Relaxed surfaces of Sc2CO (R-3m)

Miller indices refer to the conventional cell with roughly a = 3.2 Å, c = 15.8 Å. A slab's termination, or an adsorbate's site, needn't be the most stable one. Unless it was free, the lattice is the bulk crystal's, which may come from another functional.

A (10-14) slab (7 C, 7 O and 14 Sc atoms), relaxed in r2SCAN:
28
Lattice="3.2349 0 0 0 6.4693 0 0 0 28.6896" pbc="T T F"
C 1.617 4.812 7.519
O 1.617 1.634 7.574
Sc 0 3.3 7.552
Sc 0 6.421 7.551
O 0 3.235 9.745
Sc 1.617 4.898 9.744
Sc 1.617 1.563 9.794
C 0 6.465 9.77
Sc 0 0.048 12.022
C 1.617 1.619 12.06
Sc 0 3.187 12.097
O 1.617 4.847 12.054
O 0 0 14.345
Sc 1.617 1.662 14.311
C 0 3.235 14.345
Sc 1.617 4.808 14.378
O 1.617 1.623 16.636
Sc 0 3.283 16.593
C 1.617 4.852 16.63
Sc 0 6.422 16.668
C 0 0.005 18.92
Sc 1.617 1.572 18.946
O 0 3.236 18.945
Sc 1.617 4.907 18.896
Sc 0 0.049 21.139
Sc 0 3.171 21.137
O 1.617 4.837 21.116
C 1.617 1.658 21.171

A (10-17) slab (14 C, 14 O and 28 Sc atoms), relaxed in r2SCAN:
56
Lattice="6.4697 0 0 -1.6174 8.4041 0 0 0 27.2252" pbc="T T F"
O 0.001 4.615 7.617
Sc 1.491 3.249 7.951
Sc 4.982 3.247 7.95
C 3.232 1.81 8.328
C 0.004 1.747 8.42
Sc 1.632 0.335 8.841
Sc 4.844 0.341 8.864
O 1.648 7.234 9.306
O 4.82 7.216 9.304
Sc -0.005 5.542 9.497
Sc 3.238 5.668 9.776
C 1.628 4.056 10.048
C 4.842 4.054 10.044
Sc 3.237 2.568 10.442
Sc -0.002 2.523 10.526
O 1.621 0.906 10.944
O 4.851 0.94 10.961
Sc 1.594 7.733 11.472
Sc 4.878 7.73 11.464
C 0.001 6.219 11.879
C 3.235 6.209 11.854
Sc 1.601 4.7 12.215
Sc 4.868 4.702 12.234
O 0.001 3.114 12.69
O 3.234 3.106 12.727
Sc 1.627 1.537 13.229
Sc 4.842 1.514 13.206
C 6.461 0.003 13.609
C 1.626 8.402 13.616
Sc -0.01 6.867 13.996
Sc 3.245 6.89 14.019
O 1.616 5.29 14.535
O 4.853 5.298 14.498
Sc 0.017 3.704 15.01
Sc 3.219 3.702 14.991
C 1.617 2.185 15.347
C 4.852 2.196 15.371
Sc 0.024 0.671 15.753
Sc 3.21 0.674 15.761
O -0.003 7.498 16.281
O 3.236 7.464 16.264
Sc 1.619 5.881 16.699
Sc 4.85 5.836 16.784
C -0.011 4.348 17.177
C 3.245 4.35 17.181
Sc 4.849 2.736 17.449
Sc 1.622 2.862 17.728
O -0.031 1.17 17.919
O 3.267 1.188 17.921
Sc -0.014 8.069 18.384
Sc 3.243 8.064 18.362
C 1.613 6.657 18.805
C 4.855 6.594 18.897
Sc 0.126 5.155 19.274
Sc 3.105 5.157 19.275
O 1.616 3.789 19.608

A (10-14) slab (4 C, 4 O and 8 Sc atoms), relaxed in RPBE:
16
Lattice="3.2706 0 0 0 6.5542 0 0 0 21.9215" pbc="T T F"
C 1.635 4.878 7.528
O 1.635 1.655 7.573
Sc 0 3.356 7.571
Sc 0 6.5 7.567
Sc 1.635 1.571 9.83
O 0 3.282 9.778
Sc 1.635 4.973 9.769
C 0 6.548 9.802
Sc 0 0.061 12.092
C 1.635 1.638 12.119
O 1.635 4.905 12.143
Sc 0 3.213 12.153
O 0 6.531 14.348
Sc 1.635 1.686 14.355
C 0 3.308 14.393
Sc 1.635 4.83 14.351

A (10-14) slab with N added as an adsorbate (8 C, 1 N, 8 O and 16 Sc atoms), relaxed in RPBE with the first 16 atoms held:
33
Lattice="6.5411 0 0 0 6.5542 0 0 0 21.9215" pbc="T T F"
O 1.635 1.655 6.323
O 4.906 1.655 6.323
Sc 0 3.356 6.321
Sc 3.271 3.356 6.321
C 1.635 4.878 6.278
C 4.906 4.878 6.278
Sc 0 6.5 6.317
Sc 3.271 6.5 6.317
O 0 3.282 8.528
O 3.271 3.282 8.528
Sc 1.635 4.973 8.519
Sc 4.906 4.973 8.519
Sc 1.635 1.571 8.58
Sc 4.906 1.571 8.58
C 0 6.548 8.552
C 3.271 6.548 8.552
Sc 0.018 0.041 10.801
Sc 3.255 0.051 10.837
C 1.631 1.642 10.897
C 4.91 1.619 10.879
Sc 0.009 3.199 10.894
Sc 3.267 3.207 10.889
O 1.613 4.909 10.868
O 4.914 4.909 10.903
Sc 4.948 4.901 13.049
Sc 4.921 1.608 13.069
C 3.264 3.263 13.084
O 3.274 6.498 13.136
O 6.51 6.5 13.134
Sc 1.561 1.629 13.158
C 6.459 3.296 13.15
Sc 1.581 4.841 13.171
N 2.683 3.288 14.261

A (10-14) slab with N added as an adsorbate (8 C, 1 N, 8 O and 16 Sc atoms), relaxed in RPBE with the first 16 atoms held:
33
Lattice="6.5411 0 0 0 6.5542 0 0 0 21.9215" pbc="T T F"
O 1.635 1.655 6.323
O 4.906 1.655 6.323
Sc 0 3.356 6.321
Sc 3.271 3.356 6.321
C 1.635 4.878 6.278
C 4.906 4.878 6.278
Sc 0 6.5 6.317
Sc 3.271 6.5 6.317
O 0 3.282 8.528
O 3.271 3.282 8.528
Sc 1.635 4.973 8.519
Sc 4.906 4.973 8.519
Sc 1.635 1.571 8.58
Sc 4.906 1.571 8.58
C 0 6.548 8.552
C 3.271 6.548 8.552
Sc 0 0.028 10.799
Sc 3.271 0.048 10.845
C 1.626 1.632 10.879
C 4.915 1.632 10.879
Sc 0 3.222 10.896
Sc 3.271 3.211 10.903
O 1.629 4.904 10.891
O 4.912 4.904 10.891
O 3.271 0.045 13.07
Sc 1.578 1.631 13.064
Sc 4.964 1.631 13.064
C 3.271 3.282 13.134
O 0 6.513 13.132
C 0 3.282 13.181
Sc 1.571 4.865 13.178
Sc 4.971 4.864 13.177
N 3.271 3.96 14.258
